Relaxed structures: P-4m2 Ga2AsP(001) [zincblende (100)] on Fm-3m LuN(100)

4 cells of Ga2AsP(001) on 5 of LuN(100), with [010] along [01-3]; the film is strained by −4.7% and −4.7% in the plane and +4.2% along its normal. The learned potential PET-MAD placed the film on the substrate, for up to three pairs of terminations. DFT then relaxed up to 6 Å on each side of the interface, with the rest of the substrate held and the rest of the film rigid, and the same atoms of each slab alone.

The interface (16 As, 32 Ga, 50 Lu, 50 N and 16 P atoms), relaxed in r2SCAN+rVV10:
164
Lattice="3.3346 6.6692 0 -6.6692 3.3346 0 0 0 57.6" pbc="T T F"
N 0.001 0.001 6.541
Lu -1.666 1.668 6.541
N -3.334 3.335 6.541
N 0.001 3.335 6.541
Lu -5.001 5.002 6.541
Lu -1.666 5.002 6.541
Lu 1.668 5.002 6.541
N -3.334 6.67 6.541
N 0.001 6.67 6.541
Lu -1.666 8.337 6.541
N -1.667 1.67 8.822
Lu -6.668 3.334 8.841
Lu -3.333 3.334 8.841
Lu 0.002 3.334 8.841
N -5.002 5.004 8.822
N -1.668 5.004 8.822
N 1.667 5.004 8.822
Lu -3.333 6.668 8.841
Lu 0.001 6.668 8.841
N -1.667 8.339 8.822
N 0 0 11.182
Lu -1.667 1.667 11.182
N -3.335 3.335 11.182
N 0 3.335 11.182
Lu -5.002 5.002 11.182
Lu -1.667 5.002 11.182
Lu 1.667 5.002 11.182
N -3.335 6.669 11.182
N 0 6.669 11.182
Lu -1.667 8.336 11.182
Lu 0 0 13.54
N -1.667 1.667 13.54
Lu -3.335 3.335 13.54
Lu 0 3.335 13.54
N -5.002 5.002 13.54
N -1.667 5.002 13.54
N 1.667 5.002 13.54
Lu -3.335 6.669 13.54
Lu 0 6.669 13.54
N -1.667 8.336 13.54
N 0 0 15.898
Lu -1.667 1.667 15.898
N -3.335 3.335 15.898
N 0 3.335 15.898
Lu -5.002 5.002 15.898
Lu -1.667 5.002 15.898
Lu 1.667 5.002 15.898
N -3.335 6.669 15.898
N 0 6.669 15.898
Lu -1.667 8.336 15.898
Lu 0 0 18.256
N -1.667 1.667 18.256
Lu -3.335 3.335 18.256
Lu 0 3.335 18.256
N -5.002 5.002 18.256
N -1.667 5.002 18.256
N 1.667 5.002 18.256
Lu -3.335 6.669 18.256
Lu 0 6.669 18.256
N -1.667 8.336 18.256
N 0 0 20.614
Lu -1.667 1.667 20.614
N -3.335 3.335 20.614
N 0 3.335 20.614
Lu -5.002 5.002 20.614
Lu -1.667 5.002 20.614
Lu 1.667 5.002 20.614
N -3.335 6.669 20.614
N 0 6.669 20.614
Lu -1.667 8.336 20.614
Lu 0 0 22.972
N -1.667 1.667 22.972
Lu -3.335 3.335 22.972
Lu 0 3.335 22.972
N -5.002 5.002 22.972
N -1.667 5.002 22.972
N 1.667 5.002 22.972
Lu -3.335 6.669 22.972
Lu 0 6.669 22.972
N -1.667 8.336 22.972
Lu -1.672 1.655 25.312
N -3.355 3.32 25.338
N 0.012 3.354 25.324
Lu -5.014 5 25.323
Lu -1.657 5.008 25.292
Lu 1.684 4.996 25.339
N -3.347 6.702 25.33
N 0.011 6.674 25.34
Lu -1.686 8.346 25.343
N -3.33 9.981 25.356
N -1.637 1.709 27.522
N -1.716 5.013 27.473
Lu -0.082 3.315 27.646
Lu -3.276 3.386 27.631
N -5.01 5.003 27.556
Lu 0.01 6.664 27.636
N 1.647 5.016 27.736
Lu -3.348 6.572 27.677
N -1.639 8.292 27.722
Lu 0.019 0.112 27.77
Ga 1.423 4.895 29.725
Ga -1.473 8.16 29.716
P 0.746 7.477 30.431
P -0.809 4.472 30.46
P -3.58 6.737 30.517
P -5.83 3.362 30.588
Ga -1.44 2.635 31.76
Ga -4.552 4.859 31.86
Ga -0.128 6.073 32.073
Ga -3.151 8.369 32.17
As -3.017 3.73 33.337
As 0.28 2.092 33.388
As 1.685 5.538 33.56
As -1.593 7.201 33.559
Ga -0.64 0.505 34.971
Ga -3.962 2.186 34.963
Ga 0.983 3.77 34.976
Ga -2.35 5.427 34.96
P -2.328 1.304 36.367
P -5.662 2.972 36.367
P -0.661 4.639 36.367
P -3.995 6.306 36.367
Ga -1.494 2.972 37.765
Ga -4.829 4.639 37.765
Ga 0.173 6.307 37.765
Ga -3.162 7.974 37.765
As 0.173 2.138 39.265
As -3.162 3.805 39.265
As 1.84 5.473 39.265
As -1.494 7.14 39.265
Ga -0.661 0.471 40.765
Ga -3.995 2.138 40.765
Ga 1.007 3.806 40.765
Ga -2.328 5.473 40.765
P -2.328 1.304 42.163
P -5.662 2.972 42.163
P -0.661 4.639 42.163
P -3.995 6.306 42.163
Ga -1.494 2.972 43.562
Ga -4.829 4.639 43.562
Ga 0.173 6.307 43.562
Ga -3.162 7.974 43.562
As 0.173 2.138 45.062
As -3.162 3.805 45.062
As 1.84 5.473 45.062
As -1.494 7.14 45.062
Ga -0.661 0.471 46.562
Ga -3.995 2.138 46.562
Ga 1.007 3.806 46.562
Ga -2.328 5.473 46.562
P -2.316 1.301 47.949
P -5.673 2.976 47.95
P -0.671 4.644 47.95
P -3.983 6.303 47.949
Ga -1.495 2.974 49.375
Ga -4.831 4.643 49.371
Ga 0.171 6.31 49.371
Ga -3.162 7.975 49.375
As 0.347 2.487 50.955
As -3.341 3.457 50.95
As 1.661 5.124 50.95
As -1.32 7.489 50.955
Ga -0.657 0.467 51.117
Ga -2.325 5.469 51.117

The strained slab of P-4m2 Ga2AsP(001) [zincblende (100)] alone (16 As, 32 Ga and 16 P atoms), relaxed in r2SCAN+rVV10:
64
Lattice="3.3346 6.6692 0 -6.6692 3.3346 0 0 0 34.56" pbc="T T F"
Ga -4.03 2.18 6.826
Ga 0.972 3.848 6.826
P -2.076 1.205 7.032
P -5.983 3.158 7.033
P -0.981 4.825 7.033
P -3.744 6.207 7.033
Ga -1.529 3.015 8.514
Ga -4.863 4.682 8.512
Ga 0.139 6.35 8.513
Ga -3.196 8.017 8.513
As 0.143 2.189 10.029
As -3.2 3.841 10.029
As 1.802 5.508 10.029
As -1.524 7.191 10.029
Ga -0.694 0.514 11.519
Ga -4.029 2.181 11.53
Ga 0.973 3.848 11.53
Ga -2.361 5.516 11.519
P -2.362 1.346 12.922
P -5.697 3.014 12.922
P -0.695 4.681 12.922
P -4.029 6.348 12.922
Ga -1.528 3.014 14.32
Ga -4.863 4.681 14.32
Ga 0.139 6.348 14.32
Ga -3.196 8.016 14.32
As 0.139 2.18 15.82
As -3.196 3.847 15.82
As 1.806 5.515 15.82
As -1.528 7.182 15.82
Ga -0.695 0.513 17.32
Ga -4.029 2.18 17.32
Ga 0.973 3.847 17.32
Ga -2.362 5.515 17.32
P -2.362 1.346 18.718
P -5.697 3.014 18.718
P -0.695 4.681 18.718
P -4.029 6.348 18.718
Ga -1.528 3.014 20.116
Ga -4.863 4.681 20.116
Ga 0.139 6.348 20.116
Ga -3.196 8.016 20.116
As 0.139 2.18 21.616
As -3.196 3.847 21.616
As 1.806 5.515 21.616
As -1.528 7.182 21.616
Ga -0.695 0.513 23.116
Ga -4.029 2.18 23.116
Ga 0.973 3.847 23.116
Ga -2.362 5.515 23.116
P -2.35 1.342 24.504
P -5.707 3.018 24.505
P -0.705 4.685 24.505
P -4.017 6.344 24.504
Ga -1.529 3.015 25.93
Ga -4.865 4.685 25.926
Ga 0.137 6.352 25.926
Ga -3.196 8.017 25.93
As 0.313 2.529 27.51
As -3.375 3.499 27.505
As 1.627 5.166 27.505
As -1.354 7.531 27.51
Ga -0.691 0.509 27.671
Ga -2.359 5.511 27.671

The interface (16 As, 32 Ga, 50 Lu, 50 N and 16 P atoms), relaxed in r2SCAN+rVV10:
164
Lattice="3.3346 6.6692 0 -6.6692 3.3346 0 0 0 57.6" pbc="T T F"
N 0.001 0.001 6.519
Lu -1.666 1.668 6.518
N -3.334 3.335 6.519
N 0.001 3.335 6.519
Lu -5.001 5.002 6.518
Lu -1.666 5.002 6.518
Lu 1.668 5.002 6.518
N -3.334 6.67 6.519
N 0.001 6.67 6.519
Lu -1.666 8.337 6.518
N -1.667 1.67 8.8
Lu -6.668 3.334 8.819
Lu -3.333 3.334 8.819
Lu 0.002 3.334 8.819
N -5.002 5.004 8.8
N -1.668 5.004 8.8
N 1.667 5.004 8.8
Lu -3.333 6.668 8.819
Lu 0.001 6.668 8.819
N -1.667 8.339 8.8
N 0 0 11.16
Lu -1.667 1.667 11.16
N -3.335 3.335 11.16
N 0 3.335 11.16
Lu -5.002 5.002 11.16
Lu -1.667 5.002 11.16
Lu 1.667 5.002 11.16
N -3.335 6.669 11.16
N 0 6.669 11.16
Lu -1.667 8.336 11.16
Lu 0 0 13.517
N -1.667 1.667 13.517
Lu -3.335 3.335 13.517
Lu 0 3.335 13.517
N -5.002 5.002 13.517
N -1.667 5.002 13.517
N 1.667 5.002 13.517
Lu -3.335 6.669 13.517
Lu 0 6.669 13.517
N -1.667 8.336 13.517
N 0 0 15.875
Lu -1.667 1.667 15.875
N -3.335 3.335 15.875
N 0 3.335 15.875
Lu -5.002 5.002 15.875
Lu -1.667 5.002 15.875
Lu 1.667 5.002 15.875
N -3.335 6.669 15.875
N 0 6.669 15.875
Lu -1.667 8.336 15.875
Lu 0 0 18.233
N -1.667 1.667 18.233
Lu -3.335 3.335 18.233
Lu 0 3.335 18.233
N -5.002 5.002 18.233
N -1.667 5.002 18.233
N 1.667 5.002 18.233
Lu -3.335 6.669 18.233
Lu 0 6.669 18.233
N -1.667 8.336 18.233
N 0 0 20.591
Lu -1.667 1.667 20.591
N -3.335 3.335 20.591
N 0 3.335 20.591
Lu -5.002 5.002 20.591
Lu -1.667 5.002 20.591
Lu 1.667 5.002 20.591
N -3.335 6.669 20.591
N 0 6.669 20.591
Lu -1.667 8.336 20.591
Lu 0 0 22.949
N -1.667 1.667 22.949
Lu -3.335 3.335 22.949
Lu 0 3.335 22.949
N -5.002 5.002 22.949
N -1.667 5.002 22.949
N 1.667 5.002 22.949
Lu -3.335 6.669 22.949
Lu 0 6.669 22.949
N -1.667 8.336 22.949
N 0.001 0.004 25.277
Lu -1.653 1.679 25.326
N -3.307 3.321 25.34
Lu -5.002 4.994 25.29
Lu -1.694 4.985 25.325
Lu 1.658 5.016 25.273
N -3.333 6.662 25.268
N -0.003 6.666 25.341
Lu -1.656 8.324 25.284
N -0.033 3.34 25.352
N -5.002 5.015 27.488
N 1.65 5.036 27.476
N -1.65 8.292 27.503
Lu -3.41 6.728 27.581
Lu -0.006 6.655 27.64
Lu -3.271 9.94 27.599
N -1.59 1.614 27.73
Lu -3.455 3.318 27.739
Lu 0.122 3.359 27.691
N -1.762 5.013 27.728
Ga -1.297 1.387 29.699
Ga -2.059 5.372 29.705
As -5.909 3.568 30.412
As -4.036 6.752 30.405
As -3.109 2.395 30.711
As 0.005 4.989 30.686
Ga -4.978 5.195 32.003
Ga -3.313 8.516 31.979
Ga 0.045 6.967 32.143
Ga -1.547 3.65 32.17
P 0.095 2.711 33.499
P -3.292 4.464 33.488
P 1.765 6.103 33.47
P -1.67 7.757 33.483
Ga -0.763 1.073 34.899
Ga -4.104 2.756 34.864
Ga 0.895 4.435 34.865
Ga -2.461 6.098 34.902
As -2.442 1.923 36.379
As -5.777 3.59 36.379
As -0.775 5.257 36.379
As -4.109 6.925 36.379
Ga -1.609 3.59 37.879
Ga -4.943 5.257 37.879
Ga 0.059 6.925 37.879
Ga -3.276 8.592 37.879
P 0.059 2.756 39.277
P -3.276 4.423 39.277
P 1.726 6.091 39.277
P -1.609 7.758 39.277
Ga -0.775 1.089 40.675
Ga -4.109 2.756 40.675
Ga 0.892 4.423 40.675
Ga -2.442 6.091 40.675
As -2.442 1.923 42.175
As -5.777 3.59 42.175
As -0.775 5.257 42.175
As -4.109 6.925 42.175
Ga -1.609 3.59 43.675
Ga -4.943 5.257 43.675
Ga 0.059 6.925 43.675
Ga -3.276 8.592 43.675
P 0.059 2.756 45.074
P -3.276 4.423 45.074
P 1.726 6.091 45.074
P -1.609 7.758 45.074
Ga -0.775 1.089 46.472
Ga -4.109 2.756 46.472
Ga 0.892 4.423 46.472
Ga -2.442 6.091 46.472
As -2.446 1.925 47.961
As -5.771 3.588 47.96
As -0.769 5.256 47.96
As -4.113 6.927 47.961
Ga -1.606 3.591 49.482
Ga -4.94 5.257 49.484
Ga 0.062 6.924 49.484
Ga -3.273 8.593 49.482
P -0.073 2.488 50.957
P -3.138 4.692 50.958
P 1.864 6.36 50.958
P -1.74 7.49 50.957
Ga -4.103 2.755 51.107
Ga 0.899 4.423 51.107

The strained slab of P-4m2 Ga2AsP(001) [zincblende (100)] alone (16 As, 32 Ga and 16 P atoms), relaxed in r2SCAN+rVV10:
64
Lattice="3.3346 6.6692 0 -6.6692 3.3346 0 0 0 34.56" pbc="T T F"
Ga -0.799 1.048 6.86
Ga -2.466 6.05 6.861
As -2.846 2.072 7.041
As -5.421 3.359 7.041
As -0.419 5.027 7.042
As -4.514 7.074 7.042
Ga -1.633 3.549 8.63
Ga -4.967 5.216 8.63
Ga 0.035 6.885 8.63
Ga -3.3 8.552 8.63
P 0.027 2.7 10.046
P -3.291 4.401 10.046
P 1.711 6.068 10.046
P -1.641 7.702 10.046
Ga -4.133 2.717 11.429
Ga 0.869 4.384 11.429
Ga -0.798 1.05 11.453
Ga -2.466 6.052 11.453
As -2.466 1.884 12.938
As -5.8 3.551 12.938
As -0.798 5.219 12.938
As -4.133 6.886 12.938
Ga -1.632 3.551 14.438
Ga -4.966 5.219 14.438
Ga 0.036 6.886 14.438
Ga -3.299 8.553 14.438
P 0.035 2.718 15.837
P -3.299 4.385 15.837
P 1.703 6.052 15.837
P -1.632 7.72 15.837
Ga -0.798 1.05 17.235
Ga -4.133 2.718 17.235
Ga 0.869 4.385 17.235
Ga -2.466 6.052 17.235
As -2.466 1.884 18.735
As -5.8 3.551 18.735
As -0.798 5.219 18.735
As -4.133 6.886 18.735
Ga -1.632 3.551 20.235
Ga -4.966 5.219 20.235
Ga 0.036 6.886 20.235
Ga -3.299 8.553 20.235
P 0.035 2.718 21.633
P -3.299 4.385 21.633
P 1.703 6.052 21.633
P -1.632 7.72 21.633
Ga -0.798 1.05 23.032
Ga -4.133 2.718 23.032
Ga 0.869 4.385 23.032
Ga -2.466 6.052 23.032
As -2.469 1.887 24.52
As -5.795 3.55 24.519
As -0.793 5.217 24.519
As -4.137 6.889 24.52
Ga -1.629 3.553 26.042
Ga -4.963 5.218 26.043
Ga 0.039 6.886 26.043
Ga -3.296 8.555 26.042
P -0.096 2.45 27.517
P -3.161 4.654 27.518
P 1.841 6.321 27.518
P -1.764 7.452 27.517
Ga -4.126 2.717 27.667
Ga 0.876 4.384 27.667
